Relaxed structures from a DFT study of H on N's site at the perfect basal screw dislocation in GaN (P63mc)

They can include metastable forms and reference structures, such as a clean host or a free molecule. Learned potentials proposed many of the starting structures, and made any amorphous part.

The defect in the perfect supercell (Ga288HN287, charge +1, net moment 1 μB), relaxed in r2SCAN:
576
Lattice="16.5425 -15.5511 0 16.5425 15.5511 0 0 0 12.7345" pbc="T T T"
Ga 14.71 -12.981 0.001
N 14.71 -11.03 0.005
N 20.224 -10.997 0
Ga 12.869 -10.378 0.001
Ga 18.382 -10.367 0
N 12.869 -8.427 0
N 18.379 -8.419 0.001
N 23.891 -8.418 -0.001
Ga 9.192 -7.782 0
Ga 14.704 -7.78 0.001
Ga 20.217 -7.774 -0.001
N 9.191 -5.829 0
N 14.704 -5.829 0
N 20.215 -5.824 0
N 25.726 -5.829 -0.001
Ga 7.355 -5.191 0
Ga 12.867 -5.19 0
Ga 18.378 -5.185 0
Ga 23.889 -5.187 -0.001
N 7.354 -3.236 0
N 12.867 -3.237 0
N 18.378 -3.233 0
N 23.887 -3.234 -0.001
Ga 3.681 -2.601 0.005
Ga 9.196 -2.6 -0.001
Ga 14.705 -2.596 0
Ga 20.215 -2.593 0
N 9.199 -0.646 -0.001
N 14.706 -0.643 0
N 20.217 -0.64 0
Ga 12.87 -0.006 -0.001
Ga 18.38 -0.002 0
Ga 23.888 -0.003 -0.001
N 12.867 1.948 -0.001
N 23.894 1.95 0
N 29.413 1.941 0.002
N 18.38 1.952 0
Ga 9.197 2.587 -0.001
Ga 14.705 2.586 0
Ga 20.218 2.59 0
Ga 25.731 2.587 0
N 9.19 4.539 -0.001
N 14.703 4.541 -0.001
N 20.218 4.545 0
N 25.734 4.54 0
Ga 7.355 5.183 -0.001
Ga 12.863 5.173 -0.001
Ga 18.38 5.18 -0.001
Ga 23.895 5.179 0
N 18.378 7.138 0
N 23.895 7.133 0
Ga 9.186 7.77 -0.001
Ga 20.217 7.773 0
N 20.211 9.735 0.001
Ga 18.374 10.357 0.002
N 18.363 12.345 0.022
N 15.652 -13.676 1.592
Ga 17.47 -12.964 1.592
N 11.949 -11.016 1.592
N 17.462 -11.02 1.592
Ga 15.625 -10.371 1.592
Ga 21.146 -10.356 1.592
N 10.111 -8.421 1.592
N 15.624 -8.423 1.592
N 21.137 -8.411 1.592
Ga 11.949 -7.784 1.592
Ga 17.461 -7.776 1.592
Ga 22.976 -7.775 1.592
N 6.432 -5.825 1.592
N 11.948 -5.832 1.592
N 17.46 -5.826 1.592
N 22.972 -5.824 1.592
Ga 10.112 -5.191 1.592
Ga 15.622 -5.187 1.592
Ga 21.134 -5.185 1.592
Ga 26.641 -5.193 1.592
N 4.597 -3.231 1.592
N 10.111 -3.238 1.592
N 15.623 -3.235 1.592
N 21.133 -3.233 1.592
N 26.639 -3.239 1.592
Ga 6.443 -2.598 1.592
Ga 11.95 -2.598 1.592
Ga 17.46 -2.594 1.592
Ga 22.97 -2.595 1.592
Ga 28.472 -2.607 1.592
N 28.48 -0.651 1.592
N 6.451 -0.644 1.592
N 11.951 -0.645 1.592
N 17.462 -0.641 1.592
N 22.973 -0.642 1.592
H 1.548 -0.235 1.592
Ga 32.065 -0.081 1.591
Ga 4.631 0.006 1.592
Ga 10.117 -0.007 1.592
Ga 15.624 -0.004 1.592
Ga 21.135 -0.002 1.592
Ga 26.638 -0.007 1.592
N 10.111 1.946 1.592
N 26.652 1.946 1.592
N 4.602 1.955 1.592
N 15.624 1.95 1.592
N 21.137 1.952 1.592
Ga 6.449 2.593 1.592
Ga 11.95 2.584 1.592
Ga 17.462 2.589 1.592
Ga 22.974 2.589 1.592
Ga 28.486 2.586 1.592
N 6.435 4.543 1.592
N 11.945 4.537 1.592
N 17.461 4.544 1.592
N 22.975 4.543 1.592
Ga 10.108 5.177 1.592
Ga 15.621 5.176 1.592
Ga 21.137 5.182 1.592
Ga 26.652 5.178 1.592
N 10.103 7.129 1.592
N 15.618 7.134 1.592
N 21.136 7.139 1.592
Ga 11.94 7.763 1.592
Ga 17.457 7.764 1.592
Ga 22.977 7.77 1.592
N 11.938 9.717 1.592
N 17.447 9.73 1.592
Ga 15.587 10.306 1.592
Ga 21.14 10.362 1.592
N 15.539 12.258 1.592
Ga 17.355 12.857 1.591
N 18.398 -13.566 3.197
Ga 14.71 -12.981 3.182
N 14.71 -11.03 3.178
N 20.224 -10.996 3.183
Ga 12.869 -10.378 3.182
Ga 18.382 -10.367 3.184
N 12.869 -8.427 3.183
N 18.379 -8.419 3.183
N 23.891 -8.418 3.184
Ga 9.192 -7.782 3.183
Ga 14.704 -7.78 3.183
Ga 20.217 -7.774 3.184
N 9.191 -5.829 3.183
N 14.704 -5.829 3.183
N 20.215 -5.824 3.184
N 25.726 -5.829 3.185
Ga 7.355 -5.191 3.184
Ga 12.867 -5.19 3.183
Ga 18.378 -5.185 3.184
Ga 23.889 -5.187 3.184
N 7.354 -3.236 3.184
N 12.867 -3.237 3.184
N 18.378 -3.233 3.183
N 23.887 -3.234 3.184
N 29.382 -3.247 3.189
Ga 3.681 -2.601 3.178
Ga 9.196 -2.6 3.184
Ga 14.705 -2.596 3.184
Ga 20.215 -2.593 3.184
Ga 25.723 -2.598 3.185
N 31.214 -0.669 3.208
N 3.728 -0.645 3.194
N 9.199 -0.646 3.184
N 14.706 -0.643 3.184
N 20.217 -0.64 3.184
N 25.728 -0.644 3.185
Ga 7.369 -0.004 3.186
Ga 12.87 -0.006 3.184
Ga 18.38 -0.002 3.183
Ga 23.888 -0.003 3.184
Ga 29.373 -0.007 3.191
N 7.356 1.948 3.185
N 12.867 1.948 3.184
N 23.894 1.95 3.183
N 29.413 1.941 3.181
N 18.38 1.952 3.183
Ga 3.707 2.617 3.186
Ga 9.197 2.587 3.184
Ga 14.705 2.586 3.184
Ga 20.218 2.59 3.183
Ga 25.731 2.587 3.184
N 9.19 4.539 3.184
N 14.703 4.541 3.184
N 20.218 4.545 3.183
N 25.734 4.54 3.183
Ga 7.355 5.183 3.185
Ga 12.863 5.173 3.184
Ga 18.38 5.18 3.184
Ga 23.895 5.179 3.184
N 12.858 7.126 3.185
N 18.378 7.138 3.183
N 23.895 7.133 3.183
Ga 9.186 7.77 3.184
Ga 14.695 7.755 3.19
Ga 20.217 7.773 3.183
N 14.688 9.708 3.196
N 20.211 9.735 3.182
Ga 12.848 10.349 3.187
Ga 18.374 10.357 3.181
N 18.363 12.345 3.161
Ga 14.668 12.926 3.2
Ga 1.967 0.079 3.269
N 0.931 -0.632 4.73
N 15.629 -13.607 4.776
Ga 17.457 -12.944 4.79
N 11.95 -11.015 4.774
N 17.462 -11.004 4.777
Ga 15.621 -10.371 4.774
Ga 21.142 -10.361 4.78
N 10.111 -8.421 4.775
N 15.622 -8.422 4.774
N 21.136 -8.414 4.777
Ga 11.949 -7.783 4.774
Ga 17.46 -7.778 4.775
Ga 22.974 -7.776 4.776
N 6.431 -5.825 4.775
N 11.948 -5.831 4.775
N 17.46 -5.827 4.775
N 22.971 -5.825 4.776
Ga 10.111 -5.191 4.775
Ga 15.622 -5.187 4.775
Ga 21.134 -5.184 4.776
Ga 26.641 -5.192 4.777
N 4.59 -3.233 4.772
N 10.11 -3.238 4.776
N 15.623 -3.235 4.775
N 21.133 -3.233 4.776
N 26.64 -3.238 4.778
Ga 6.438 -2.601 4.775
Ga 11.95 -2.599 4.776
Ga 17.46 -2.594 4.775
Ga 22.97 -2.594 4.776
Ga 28.472 -2.603 4.782
N 6.453 -0.647 4.78
N 11.951 -0.645 4.776
N 17.462 -0.641 4.775
N 22.973 -0.641 4.776
N 28.479 -0.649 4.783
Ga 4.635 0.001 4.798
Ga 10.117 -0.007 4.777
Ga 15.624 -0.004 4.775
Ga 21.135 -0.002 4.776
Ga 26.64 -0.005 4.779
Ga 32.163 -0.001 4.772
N 10.111 1.946 4.776
N 26.653 1.947 4.775
N 4.603 1.951 4.778
N 15.624 1.95 4.775
N 21.137 1.952 4.775
Ga 6.446 2.593 4.778
Ga 11.95 2.585 4.776
Ga 17.462 2.588 4.775
Ga 22.974 2.589 4.775
Ga 28.489 2.586 4.776
N 6.434 4.543 4.776
N 11.946 4.538 4.777
N 17.462 4.543 4.775
N 22.976 4.543 4.775
Ga 10.109 5.177 4.776
Ga 15.623 5.175 4.777
Ga 21.137 5.181 4.775
Ga 26.653 5.178 4.775
N 10.104 7.13 4.776
N 15.623 7.131 4.778
N 21.136 7.138 4.774
Ga 11.941 7.765 4.778
Ga 17.459 7.77 4.776
Ga 22.977 7.77 4.775
N 11.937 9.719 4.78
N 17.459 9.732 4.773
Ga 15.616 10.354 4.778
Ga 21.138 10.361 4.777
N 15.62 12.313 4.775
Ga 17.453 12.956 4.768
N 18.383 -13.603 6.367
Ga 14.701 -12.963 6.369
N 14.706 -11.014 6.366
N 20.218 -11.008 6.367
Ga 12.866 -10.373 6.367
Ga 18.382 -10.363 6.37
N 12.867 -8.422 6.367
N 18.379 -8.416 6.367
N 23.891 -8.418 6.368
Ga 9.192 -7.782 6.367
Ga 14.704 -7.78 6.367
Ga 20.217 -7.774 6.368
N 9.19 -5.829 6.367
N 14.704 -5.829 6.367
N 20.215 -5.824 6.367
N 25.726 -5.828 6.369
Ga 7.354 -5.191 6.367
Ga 12.867 -5.19 6.367
Ga 18.378 -5.185 6.367
Ga 23.888 -5.187 6.368
N 7.351 -3.237 6.367
N 12.867 -3.238 6.367
N 18.378 -3.233 6.367
N 23.888 -3.234 6.368
N 29.405 -3.238 6.367
Ga 3.677 -2.597 6.366
Ga 9.194 -2.6 6.367
Ga 14.705 -2.597 6.367
Ga 20.215 -2.593 6.367
Ga 25.723 -2.597 6.37
N 3.678 -0.641 6.365
N 9.198 -0.647 6.369
N 14.707 -0.644 6.367
N 20.217 -0.64 6.367
N 25.728 -0.644 6.37
N 31.255 -0.646 6.363
Ga 1.845 0 6.372
Ga 7.367 -0.005 6.373
Ga 12.87 -0.006 6.367
Ga 18.379 -0.002 6.367
Ga 23.889 -0.003 6.369
Ga 29.408 -0.008 6.367
N 7.356 1.947 6.369
N 12.868 1.947 6.367
N 29.411 1.944 6.366
N 18.381 1.952 6.367
N 23.895 1.95 6.367
Ga 3.682 2.594 6.369
Ga 9.196 2.587 6.368
Ga 14.706 2.586 6.367
Ga 20.218 2.59 6.367
Ga 25.732 2.587 6.367
N 9.189 4.539 6.368
N 14.704 4.54 6.368
N 20.218 4.545 6.367
N 25.734 4.54 6.367
Ga 7.354 5.181 6.369
Ga 12.866 5.176 6.368
Ga 18.38 5.181 6.367
Ga 23.895 5.179 6.367
N 12.864 7.13 6.368
N 18.379 7.138 6.367
N 23.895 7.133 6.367
Ga 9.186 7.77 6.368
Ga 14.7 7.767 6.369
Ga 20.218 7.772 6.367
N 14.7 9.723 6.369
N 20.215 9.729 6.367
Ga 12.859 10.358 6.368
Ga 18.379 10.364 6.367
N 18.376 12.326 6.359
Ga 14.698 12.95 6.369
N 15.626 -13.604 7.959
Ga 17.461 -12.96 7.959
N 11.949 -11.014 7.959
N 17.463 -11.011 7.959
Ga 15.623 -10.37 7.959
Ga 21.139 -10.367 7.959
N 10.11 -8.421 7.959
N 15.623 -8.421 7.959
N 21.135 -8.417 7.959
Ga 11.948 -7.782 7.959
Ga 17.459 -7.775 7.959
Ga 22.973 -7.777 7.959
N 6.431 -5.826 7.959
N 11.948 -5.829 7.959
N 17.46 -5.825 7.959
N 22.97 -5.826 7.959
Ga 10.111 -5.191 7.959
Ga 15.622 -5.187 7.959
Ga 21.133 -5.184 7.959
Ga 26.645 -5.19 7.959
N 4.592 -3.233 7.959
N 10.11 -3.238 7.959
N 15.622 -3.235 7.959
N 21.132 -3.232 7.959
N 26.648 -3.236 7.959
Ga 6.436 -2.599 7.959
Ga 11.95 -2.599 7.959
Ga 17.46 -2.595 7.959
Ga 22.968 -2.594 7.959
Ga 28.483 -2.6 7.959
N 0.92 -0.644 7.959
N 6.435 -0.644 7.959
N 11.953 -0.646 7.959
N 17.462 -0.642 7.959
N 22.971 -0.641 7.959
N 28.493 -0.646 7.959
Ga 4.602 -0.002 7.959
Ga 10.119 -0.007 7.959
Ga 15.625 -0.004 7.959
Ga 21.134 -0.002 7.959
Ga 26.65 -0.006 7.959
Ga 32.163 -0.003 7.959
N 4.597 1.949 7.959
N 10.112 1.946 7.959
N 15.624 1.949 7.959
N 26.653 1.947 7.959
N 21.137 1.952 7.959
Ga 6.438 2.589 7.959
Ga 11.95 2.586 7.959
Ga 17.462 2.589 7.959
Ga 22.975 2.589 7.959
Ga 28.489 2.585 7.959
N 6.432 4.54 7.959
N 11.947 4.539 7.959
N 17.462 4.544 7.959
N 22.976 4.543 7.959
Ga 10.11 5.178 7.959
Ga 15.623 5.178 7.959
Ga 21.138 5.181 7.959
Ga 26.652 5.178 7.959
N 10.106 7.131 7.959
N 15.623 7.134 7.959
N 21.137 7.136 7.959
Ga 11.943 7.768 7.959
Ga 17.46 7.772 7.959
Ga 22.977 7.77 7.959
N 11.942 9.722 7.959
N 17.46 9.731 7.959
Ga 15.619 10.359 7.959
Ga 21.138 10.362 7.959
N 15.621 12.316 7.959
Ga 17.457 12.95 7.959
Ga 14.701 -12.963 9.549
Ga 18.382 -10.363 9.548
Ga 20.217 -7.774 9.55
N 25.726 -5.828 9.549
Ga 23.888 -5.187 9.55
N 23.888 -3.234 9.55
Ga 25.723 -2.597 9.548
N 9.198 -0.647 9.549
N 25.728 -0.644 9.547
Ga 1.845 0 9.546
Ga 7.367 -0.005 9.545
Ga 23.889 -0.003 9.549
N 7.356 1.947 9.549
Ga 3.682 2.594 9.549
Ga 9.196 2.587 9.549
N 9.189 4.539 9.55
N 14.704 4.54 9.55
Ga 7.354 5.181 9.549
Ga 9.186 7.77 9.55
Ga 14.7 7.767 9.549
N 14.7 9.723 9.549
Ga 12.859 10.358 9.55
Ga 14.698 12.95 9.548
N 18.383 -13.603 9.551
N 14.706 -11.014 9.552
N 20.218 -11.008 9.551
Ga 12.866 -10.373 9.55
N 12.867 -8.422 9.551
N 18.379 -8.416 9.55
N 23.891 -8.418 9.55
Ga 9.192 -7.782 9.551
Ga 14.704 -7.78 9.551
N 9.19 -5.829 9.551
N 14.704 -5.829 9.551
N 20.215 -5.824 9.551
Ga 7.354 -5.191 9.55
Ga 12.867 -5.19 9.551
Ga 18.378 -5.185 9.551
N 7.351 -3.237 9.55
N 12.867 -3.238 9.551
N 18.378 -3.233 9.551
N 29.405 -3.238 9.551
Ga 3.677 -2.597 9.551
Ga 9.194 -2.6 9.55
Ga 14.705 -2.597 9.551
Ga 20.215 -2.593 9.551
N 3.678 -0.641 9.553
N 14.707 -0.644 9.551
N 20.217 -0.64 9.551
N 31.255 -0.646 9.555
Ga 12.87 -0.006 9.551
Ga 18.379 -0.002 9.551
Ga 29.408 -0.008 9.55
N 12.868 1.947 9.55
N 29.411 1.944 9.552
N 18.381 1.952 9.55
N 23.895 1.95 9.551
Ga 14.706 2.586 9.55
Ga 20.218 2.59 9.551
Ga 25.732 2.587 9.55
N 20.218 4.545 9.551
N 25.734 4.54 9.551
Ga 12.866 5.176 9.55
Ga 18.38 5.181 9.55
Ga 23.895 5.179 9.551
N 12.864 7.13 9.55
N 18.379 7.138 9.551
N 23.895 7.133 9.551
Ga 20.218 7.772 9.55
N 20.215 9.729 9.551
Ga 18.379 10.364 9.551
N 18.376 12.326 9.559
N 15.629 -13.607 11.142
Ga 17.456 -12.944 11.127
N 11.95 -11.015 11.143
N 17.462 -11.004 11.141
Ga 15.621 -10.371 11.144
Ga 21.142 -10.361 11.138
N 10.111 -8.421 11.143
N 15.622 -8.422 11.144
N 21.136 -8.414 11.141
Ga 11.949 -7.783 11.143
Ga 17.46 -7.778 11.143
Ga 22.974 -7.776 11.142
N 6.431 -5.825 11.143
N 11.948 -5.831 11.143
N 17.46 -5.827 11.143
N 22.971 -5.825 11.142
Ga 10.111 -5.191 11.142
Ga 15.622 -5.187 11.143
Ga 21.134 -5.184 11.142
Ga 26.641 -5.192 11.14
N 4.59 -3.233 11.146
N 10.11 -3.238 11.142
N 15.623 -3.235 11.143
N 21.133 -3.233 11.142
N 26.64 -3.238 11.14
Ga 6.438 -2.601 11.143
Ga 11.95 -2.599 11.142
Ga 17.46 -2.594 11.143
Ga 22.97 -2.594 11.142
Ga 28.472 -2.603 11.136
N 6.452 -0.647 11.138
N 11.951 -0.645 11.142
N 17.462 -0.641 11.143
N 22.973 -0.641 11.142
N 28.479 -0.649 11.134
Ga 4.635 0.001 11.12
Ga 10.117 -0.007 11.141
Ga 15.624 -0.004 11.143
Ga 21.135 -0.002 11.142
Ga 26.64 -0.005 11.138
Ga 32.163 -0.002 11.146
N 10.111 1.946 11.142
N 26.653 1.947 11.143
N 4.603 1.951 11.14
N 15.624 1.95 11.142
N 21.137 1.952 11.143
Ga 6.445 2.593 11.139
Ga 11.95 2.585 11.142
Ga 17.462 2.588 11.142
Ga 22.974 2.589 11.142
Ga 28.489 2.586 11.142
N 6.434 4.543 11.142
N 11.946 4.538 11.141
N 17.462 4.543 11.142
N 22.976 4.543 11.143
Ga 10.109 5.177 11.142
Ga 15.623 5.175 11.141
Ga 21.137 5.181 11.143
Ga 26.653 5.178 11.143
N 10.104 7.13 11.142
N 15.623 7.131 11.14
N 21.136 7.138 11.143
Ga 11.941 7.765 11.14
Ga 17.459 7.77 11.142
Ga 22.977 7.77 11.143
N 11.937 9.719 11.138
N 17.459 9.732 11.145
Ga 15.616 10.354 11.14
Ga 21.138 10.361 11.141
N 15.62 12.313 11.143
Ga 17.453 12.956 11.149
N 0.931 -0.632 11.188
Ga 1.966 0.078 12.649
N 18.398 -13.566 12.721
N 29.382 -3.247 12.729
Ga 25.723 -2.598 12.733
N 31.214 -0.669 12.71
N 3.728 -0.645 12.724
N 25.728 -0.644 12.732
Ga 7.369 -0.004 12.732
Ga 29.372 -0.007 12.727
N 7.356 1.948 12.733
Ga 3.707 2.617 12.732
N 12.858 7.126 12.733
Ga 14.695 7.755 12.728
N 14.688 9.708 12.722
Ga 12.848 10.349 12.731
Ga 14.668 12.926 12.717
